Relaxed crystal structures

Fe2MoAl (Fm-3m), no spin, relaxed in r2SCAN:
{"group": "Fm-3m", "cell": {"a": 5.795}, "sites": [["Fe", "8c", 0.25, 0.25, 0.25], ["Mo", "4a", 0, 0, 0], ["Al", "4b", 0.5, 0.5, 0.5]]}

Fe3AlH (Pm-3m), relaxed in r2SCAN:
{"group": "Pm-3m", "cell": {"a": 3.702}, "sites": [["Fe", "3c", 0, 0.5, 0.5], ["Al", "1a", 0, 0, 0], ["H", "1b", 0.5, 0.5, 0.5]]}
